Relaxed surfaces of Mn2SiOs3 (Immm)

Miller indices refer to the conventional cell with roughly a = 4.2 Å, b = 12.6 Å, c = 5.9 Å. A slab's termination, or an adsorbate's site, needn't be the most stable one. Unless it was free, the lattice is the bulk crystal's, which may come from another functional.

A (010) slab with N added as an adsorbate (16 Mn, 1 N, 24 Os and 8 Si atoms, net moment 0.1 μB), relaxed in r2SCAN with the first 24 atoms held:
49
Lattice="4.1598 6.0367 0 -4.1598 6.0367 0 0 0 24.8953" pbc="T T F"
Mn -2.08 3.018 5.86
Mn 2.08 3.018 5.86
Si -2.08 6.037 5.918
Si 2.08 6.037 5.918
Os 0 1.411 6.105
Os 0 4.625 6.105
Os 0 7.448 6.105
Os 0 10.662 6.105
Mn 0 0 8.108
Mn 0 3.018 8.056
Os -2.08 4.598 8.079
Os 2.08 4.598 8.079
Mn 0 6.037 8.108
Os -2.08 7.475 8.079
Os 2.08 7.475 8.079
Mn 0 9.055 8.056
Mn -2.08 3.018 10.054
Mn 2.08 3.018 10.054
Si -2.08 6.037 10.143
Si 2.08 6.037 10.143
Os 0 1.475 10.216
Os 0 4.562 10.216
Os 0 7.511 10.216
Os 0 10.598 10.216
Os -2.08 4.488 12.192
Os 2.08 4.498 12.165
Os -2.08 7.585 12.192
Os 2.08 7.575 12.165
Si 0 3.018 12.254
Mn -4.155 6.037 12.339
Mn -0.005 6.037 12.339
Si 0 9.055 12.254
Os 0.011 1.577 14.31
Mn 2.08 3.056 14.283
Os -0.011 4.459 14.31
Mn 2.08 6.037 14.285
Os -0.011 7.614 14.31
Mn 2.08 9.018 14.283
Os 0.011 10.496 14.31
Mn -2.08 6.037 14.377
Os 2.08 4.535 16.274
Os 2.08 7.538 16.274
Si 0 3.018 16.44
Os -2.08 4.29 16.381
Os -2.08 7.784 16.38
Si 0 9.055 16.44
Mn -4.154 6.037 16.602
Mn -0.006 6.037 16.602
N -2.08 6.036 17.125

A (010) slab with O added as an adsorbate (16 Mn, 1 O, 24 Os and 8 Si atoms, net moment 0.4 μB), relaxed in r2SCAN with the first 24 atoms held:
49
Lattice="4.1598 6.0367 0 -4.1598 6.0367 0 0 0 24.8953" pbc="T T F"
Mn -2.08 3.018 5.86
Mn 2.08 3.018 5.86
Si -2.08 6.037 5.918
Si 2.08 6.037 5.918
Os 0 1.411 6.105
Os 0 4.625 6.105
Os 0 7.448 6.105
Os 0 10.662 6.105
Mn 0 0 8.108
Mn 0 3.018 8.056
Os -2.08 4.598 8.079
Os 2.08 4.598 8.079
Mn 0 6.037 8.108
Os -2.08 7.475 8.079
Os 2.08 7.475 8.079
Mn 0 9.055 8.056
Mn -2.08 3.018 10.054
Mn 2.08 3.018 10.054
Si -2.08 6.037 10.143
Si 2.08 6.037 10.143
Os 0 1.475 10.216
Os 0 4.562 10.216
Os 0 7.511 10.216
Os 0 10.598 10.216
Os -2.08 4.485 12.188
Os 2.08 4.5 12.166
Os -2.08 7.589 12.188
Os 2.08 7.573 12.166
Si -0.001 3.019 12.259
Mn -4.155 6.037 12.339
Mn -0.005 6.037 12.339
Si -0.001 9.055 12.259
Os 0.017 1.576 14.312
Mn 2.08 3.054 14.276
Os -0.017 4.462 14.313
Mn 2.081 6.037 14.318
Os -0.017 7.611 14.313
Mn 2.08 9.019 14.276
Os 0.017 10.498 14.312
Mn -2.08 6.037 14.365
Os 2.076 4.494 16.28
Os 2.076 7.579 16.28
Si -0.004 3.019 16.442
Os -2.084 4.274 16.353
Os -2.084 7.799 16.353
Si -0.004 9.055 16.442
Mn -4.126 6.037 16.636
Mn -0.039 6.037 16.64
O -2.087 6.037 17.342

A (010) slab with O added as an adsorbate (16 Mn, 1 O, 24 Os and 8 Si atoms, net moment 0.4 μB), relaxed in r2SCAN with the first 24 atoms held:
49
Lattice="4.1598 6.0367 0 -4.1598 6.0367 0 0 0 24.8953" pbc="T T F"
Mn -2.08 3.018 5.86
Mn 2.08 3.018 5.86
Si -2.08 6.037 5.918
Si 2.08 6.037 5.918
Os 0 1.411 6.105
Os 0 4.625 6.105
Os 0 7.448 6.105
Os 0 10.662 6.105
Mn 0 0 8.108
Mn 0 3.018 8.056
Os -2.08 4.598 8.079
Os 2.08 4.598 8.079
Mn 0 6.037 8.108
Os -2.08 7.475 8.079
Os 2.08 7.475 8.079
Mn 0 9.055 8.056
Mn -2.08 3.018 10.054
Mn 2.08 3.018 10.054
Si -2.08 6.037 10.143
Si 2.08 6.037 10.143
Os 0 1.475 10.216
Os 0 4.562 10.216
Os 0 7.511 10.216
Os 0 10.598 10.216
Si -0.006 3.017 12.249
Os -2.09 4.495 12.182
Os 2.076 4.483 12.183
Os -2.088 7.58 12.183
Os 2.078 7.581 12.172
Mn -0.005 6.035 12.344
Mn 4.153 6.039 12.349
Si -0.005 9.049 12.252
Os -0.008 1.587 14.34
Os -0.004 4.455 14.301
Mn -2.075 6.037 14.347
Mn 2.071 6.03 14.306
Os -0.002 7.613 14.321
Mn -2.077 9.041 14.298
Mn 2.077 9.057 14.277
Os -0.012 10.501 14.343
Os -2.124 4.383 16.297
Os 2.013 4.454 16.283
Os -2.116 7.638 16.315
Os 1.982 7.602 16.25
Mn -0.07 6.014 16.549
Mn 4.124 6.038 16.525
Si -0.074 9.049 16.452
Si -0.062 3.066 16.578
O 0.361 1.669 17.567

A (010) slab with O added as an adsorbate (16 Mn, 1 O, 24 Os and 8 Si atoms, net moment 0.2 μB), relaxed in r2SCAN with the first 24 atoms held:
49
Lattice="4.1598 6.0367 0 -4.1598 6.0367 0 0 0 24.8953" pbc="T T F"
Mn -2.08 3.018 5.86
Mn 2.08 3.018 5.86
Si -2.08 6.037 5.918
Si 2.08 6.037 5.918
Os 0 1.411 6.105
Os 0 4.625 6.105
Os 0 7.448 6.105
Os 0 10.662 6.105
Mn 0 0 8.108
Mn 0 3.018 8.056
Os -2.08 4.598 8.079
Os 2.08 4.598 8.079
Mn 0 6.037 8.108
Os -2.08 7.475 8.079
Os 2.08 7.475 8.079
Mn 0 9.055 8.056
Mn -2.08 3.018 10.054
Mn 2.08 3.018 10.054
Si -2.08 6.037 10.143
Si 2.08 6.037 10.143
Os 0 1.475 10.216
Os 0 4.562 10.216
Os 0 7.511 10.216
Os 0 10.598 10.216
Si 0 3.023 12.245
Os -2.086 4.488 12.184
Os 2.086 4.488 12.184
Os -2.082 7.58 12.177
Os 2.082 7.58 12.177
Mn 0 0.001 12.348
Mn 0 6.037 12.343
Si 0 9.038 12.25
Os 0 1.587 14.319
Os 0 4.458 14.3
Mn -2.075 6.037 14.328
Mn 2.075 6.037 14.328
Os 0 7.611 14.338
Mn -2.08 9.047 14.289
Mn 2.08 9.047 14.289
Os 0 10.485 14.334
Os -2.075 4.427 16.289
Os 2.075 4.427 16.289
Os -2.098 7.624 16.29
Os 2.098 7.624 16.29
Si 0 9.027 16.454
Mn 0 12.043 16.473
Si 0 3.151 16.564
Mn 0 6.037 16.57
O 0 1.676 17.496

A (010) slab (16 Mn, 24 Os and 8 Si atoms), relaxed in r2SCAN with the first 24 atoms held:
48
Lattice="4.1598 6.0367 0 -4.1598 6.0367 0 0 0 24.8953" pbc="T T F"
Mn -2.08 3.018 5.86
Mn 2.08 3.018 5.86
Si -2.08 6.037 5.918
Si 2.08 6.037 5.918
Os 0 1.411 6.105
Os 0 4.625 6.105
Os 0 7.448 6.105
Os 0 10.662 6.105
Mn 0 0 8.108
Mn 0 3.018 8.056
Os -2.08 4.598 8.079
Os 2.08 4.598 8.079
Mn 0 6.037 8.108
Os -2.08 7.475 8.079
Os 2.08 7.475 8.079
Mn 0 9.055 8.056
Mn -2.08 3.018 10.054
Mn 2.08 3.018 10.054
Si -2.08 6.037 10.143
Si 2.08 6.037 10.143
Os 0 1.475 10.216
Os 0 4.562 10.216
Os 0 7.511 10.216
Os 0 10.598 10.216
Os -2.079 4.493 12.178
Os 2.081 4.492 12.178
Os -2.079 7.581 12.178
Os 2.081 7.581 12.178
Mn 0.001 0 12.34
Si 0.001 3.018 12.254
Mn 0.001 6.037 12.34
Si 0.001 9.055 12.254
Os 0.001 1.577 14.316
Mn -2.078 3.02 14.289
Os 0.002 4.46 14.316
Mn -2.078 6.037 14.342
Mn 2.082 6.037 14.336
Os 0.002 7.613 14.316
Mn -2.078 9.054 14.289
Os 0.001 10.496 14.316
Os -2.078 4.43 16.291
Os 2.081 4.435 16.288
Os -2.078 7.643 16.291
Os 2.081 7.638 16.288
Si 0.002 3.018 16.474
Mn -4.155 6.037 16.543
Mn -0.001 6.037 16.543
Si 0.002 9.055 16.474
